Relaxed surfaces of Ti3Nb3Sn2 (R32)

Miller indices refer to the conventional cell with roughly a = 7.5 Å, c = 9.1 Å. A slab's termination, or an adsorbate's site, needn't be the most stable one. Unless it was free, the lattice is the bulk crystal's, which may come from another functional.

A (10-11) slab (12 Nb, 8 Sn and 12 Ti atoms, net moment 9.5 μB), relaxed in r2SCAN:
32
Lattice="7.4597 0 0 0 7.4436 0 0 0 25.3182" pbc="T T F"
Ti 7.426 1.901 7.527
Sn 5.493 3.782 8.542
Sn 1.871 7.404 8.544
Nb 4.697 0.944 8.91
Ti 2.711 2.759 8.859
Nb 0.861 4.57 8.919
Ti 6.515 6.562 8.855
Nb 3.748 5.658 9.894
Nb 7.456 1.889 9.984
Ti 4.703 2.734 11.244
Nb 2.853 0.885 11.286
Nb 6.583 4.636 11.264
Ti 0.998 6.466 11.255
Sn 1.965 3.729 11.447
Sn 5.656 7.415 11.462
Ti 0.016 1.939 12.663
Ti 3.746 5.661 12.655
Sn 1.797 0.007 13.872
Sn 5.566 3.693 13.856
Nb 0.909 4.606 14.032
Nb 4.639 0.914 14.054
Ti 2.764 2.744 14.064
Ti 6.519 6.456 14.074
Nb 3.765 5.611 15.334
Nb 0.014 1.936 15.425
Nb 2.901 0.848 16.4
Nb 6.525 4.665 16.408
Ti 4.707 2.84 16.463
Ti 1.051 6.481 16.459
Sn 5.729 0.06 16.776
Sn 1.891 3.682 16.774
Ti 3.796 5.623 17.791

A (10-11) slab (6 Nb, 4 Sn and 6 Ti atoms, net moment 3.7 μB), relaxed in r2SCAN with the first 8 atoms held:
16
Lattice="5.2691 0 0 0.0114 5.2691 0 0 0 24.0316" pbc="T T F"
Nb 3.922 1.361 10.025
Ti 1.37 0.008 11.297
Nb 1.37 2.643 11.304
Sn 4 3.991 11.372
Ti 3.922 1.373 12.659
Sn 1.304 1.301 13.946
Ti 0.023 3.922 14.021
Nb 2.657 3.928 14.015
Ti 3.909 1.389 7.537
Sn 1.281 1.309 8.601
Nb 2.685 3.942 8.84
Ti 5.212 3.943 8.784
Nb 3.946 1.372 15.464
Ti 1.398 0.058 16.449
Nb 1.412 2.713 16.383
Sn 4.035 4.014 16.753

A (0001) slab (24 Nb, 16 Sn and 24 Ti atoms, net moment 8.5 μB), relaxed in r2SCAN:
64
Lattice="7.4436 0 0 0 12.8927 0 0 0 26.9748" pbc="T T F"
Nb 1.575 0.263 7.693
Nb 6.366 1.215 7.701
Nb 6.887 11.316 7.71
Sn 3.658 2.29 8.053
Sn 0.073 8.518 8.124
Ti 4.731 12.351 8.947
Ti 0.835 2.541 9.03
Ti 5.584 4.366 8.977
Ti 4.659 9.08 8.966
Ti 1.807 10.858 9.03
Ti 1.033 5.895 9.054
Sn 3.749 6.454 9.71
Sn 7.416 12.871 10.032
Nb 5.558 2.189 10.345
Nb 2.797 0.53 10.365
Nb 6.587 6.975 10.436
Nb 6.491 10.16 10.371
Nb 2.761 3.76 10.45
Nb 1.863 8.605 10.484
Sn 7.425 4.286 11.196
Sn 3.746 10.745 11.204
Ti 4.674 4.768 11.908
Ti 1.801 6.461 11.943
Ti 4.736 8.104 11.909
Ti 5.449 0 12.044
Ti 0.951 1.718 12.047
Ti 1.004 11.174 12.058
Sn 3.702 2.158 12.749
Sn 0.019 8.588 12.796
Nb 1.848 4.333 13.442
Nb 6.503 2.709 13.485
Nb 6.537 5.899 13.482
Nb 2.815 9.142 13.492
Nb 5.57 10.709 13.533
Nb 2.781 12.332 13.49
Sn 3.74 6.454 14.178
Sn 7.424 12.883 14.225
Ti 4.672 0.431 14.927
Ti 1.727 2.149 14.931
Ti 4.726 3.868 14.917
Ti 5.522 8.581 15.032
Ti 1.014 6.938 15.066
Ti 0.952 10.273 15.067
Sn 0.024 4.297 15.771
Sn 3.703 10.756 15.778
Nb 5.585 6.436 16.491
Nb 2.865 8.066 16.539
Nb 6.483 11.281 16.524
Nb 6.519 1.619 16.61
Nb 2.769 4.882 16.603
Nb 1.836 12.853 16.63
Sn 3.694 2.171 16.943
Sn 0.027 8.587 17.265
Ti 5.529 4.183 17.945
Ti 4.754 9.147 17.921
Ti 4.556 12.5 17.945
Ti 1.009 2.691 18.028
Ti 0.937 5.962 18.008
Ti 1.862 10.676 17.998
Sn 3.795 6.523 18.851
Sn 7.38 12.751 18.921
Nb 2.644 0.934 19.274
Nb 5.297 1.886 19.281
Nb 3.165 3.726 19.265

A (10-14) slab (15 Nb, 10 Sn and 15 Ti atoms, net moment 6.5 μB), relaxed in r2SCAN:
40
Lattice="7.4436 0 0 0 9.1198 0 0 0 24.5137" pbc="T T F"
Nb 4.752 0.255 7.7
Ti 2.589 4.487 7.692
Sn 0.061 8.231 7.8
Sn 7.352 3.631 7.932
Nb 2.079 1.265 8.031
Ti 5.592 5.945 7.987
Ti 2.885 7.668 8.62
Nb 4.531 2.949 8.654
Ti 6.474 1.397 9.569
Nb 0.921 6.039 9.559
Ti 1.908 2.986 10.042
Nb 5.57 7.587 9.967
Sn 3.716 5.323 10.143
Sn 3.729 0.713 10.318
Nb 0.939 9.104 10.544
Ti 6.488 4.582 10.621
Nb 4.669 3.056 11.718
Ti 2.705 7.514 11.675
Sn 7.433 2.264 12.248
Nb 1.842 4.547 12.257
Sn 7.433 6.829 12.266
Ti 5.689 9.107 12.257
Ti 2.705 1.579 12.838
Nb 4.669 6.038 12.795
Ti 6.488 4.511 13.893
Nb 0.939 9.109 13.97
Sn 3.729 8.38 14.196
Sn 3.716 3.77 14.37
Nb 5.57 1.507 14.547
Ti 1.908 6.108 14.471
Ti 6.474 7.696 14.945
Nb 0.921 3.055 14.955
Ti 2.885 1.426 15.894
Nb 4.531 6.145 15.86
Ti 5.592 3.149 16.527
Nb 2.079 7.828 16.483
Sn 7.352 5.463 16.582
Sn 0.061 0.862 16.714
Ti 2.589 4.607 16.822
Nb 4.752 8.838 16.814

A (10-10) slab (15 Nb, 10 Sn and 15 Ti atoms, net moment 2.1 μB), relaxed in r2SCAN:
40
Lattice="7.4436 0 0 0 9.1461 0 0 0 24.5431" pbc="T T F"
Nb 1.111 4.342 7.711
Ti 6.34 8.921 7.696
Sn 3.643 0.927 7.9
Sn 3.813 5.455 7.866
Ti 5.772 3.22 8.026
Nb 1.785 7.795 8.041
Ti 6.665 6.067 8.567
Nb 0.754 1.519 8.676
Nb 4.636 7.677 9.549
Ti 2.76 3.15 9.597
Nb 5.624 1.57 10.014
Ti 1.898 6.086 9.998
Sn 7.414 8.311 10.222
Sn 0.004 3.882 10.258
Ti 2.709 9.141 10.522
Nb 4.636 4.589 10.641
Nb 0.943 1.513 11.675
Ti 6.437 6.119 11.79
Ti 5.572 0 12.272
Sn 3.714 2.227 12.268
Nb 2 4.573 12.272
Sn 3.714 6.919 12.275
Ti 6.437 3.027 12.753
Nb 0.943 7.633 12.868
Nb 4.636 4.557 13.902
Ti 2.709 0.005 14.021
Sn 7.414 0.836 14.321
Sn 0.004 5.264 14.285
Ti 1.898 3.06 14.545
Nb 5.624 7.576 14.529
Ti 2.76 5.996 14.946
Nb 4.636 1.469 14.994
Nb 0.754 7.627 15.867
Ti 6.665 3.08 15.976
Nb 1.785 1.351 16.502
Ti 5.772 5.926 16.517
Sn 3.643 8.219 16.643
Sn 3.813 3.691 16.677
Ti 6.34 0.225 16.847
Nb 1.111 4.804 16.832

A (12-32) slab (15 Nb, 10 Sn and 15 Ti atoms, net moment 4.1 μB), relaxed in r2SCAN with the first 12 atoms held:
40
Lattice="7.4597 0 0 0.0161 9.1198 0 0 0 24.5265" pbc="T T F"
Ti 4.722 7.555 10.613
Ti 6.516 3.046 10.685
Nb 2.852 6.043 11.691
Nb 0.926 1.527 11.753
Sn 5.571 0.75 12.219
Nb 3.754 3.092 12.213
Ti 0.032 7.659 12.208
Sn 5.666 5.345 12.269
Ti 2.786 0.008 12.836
Ti 0.992 4.517 12.763
Nb 6.582 3.005 13.841
Nb 4.672 7.609 13.903
Nb 3.07 3.201 7.698
Nb 0.792 7.852 7.723
Sn 5.746 2.184 7.897
Ti 0.119 4.499 7.939
Sn 5.515 6.778 7.86
Nb 3.581 9.014 7.955
Ti 1.14 1.506 8.573
Ti 2.716 6.157 8.636
Nb 4.627 4.534 9.533
Nb 6.634 9.099 9.547
Nb 0.061 6.114 9.948
Ti 3.74 1.581 9.97
Sn 1.827 3.796 10.151
Sn 1.965 8.403 10.229
Sn 1.843 6.84 14.248
Sn 1.942 2.311 14.339
Ti 3.757 4.65 14.411
Nb 0.035 0.078 14.484
Ti 4.702 1.565 14.948
Ti 6.562 6.186 14.983
Nb 1.134 4.599 15.903
Nb 2.683 9.058 15.91
Nb 3.606 6.329 16.449
Ti 0.091 1.715 16.478
Sn 5.708 3.962 16.562
Sn 5.595 8.5 16.623
Ti 2.981 3.084 16.847
Ti 0.908 7.427 16.844
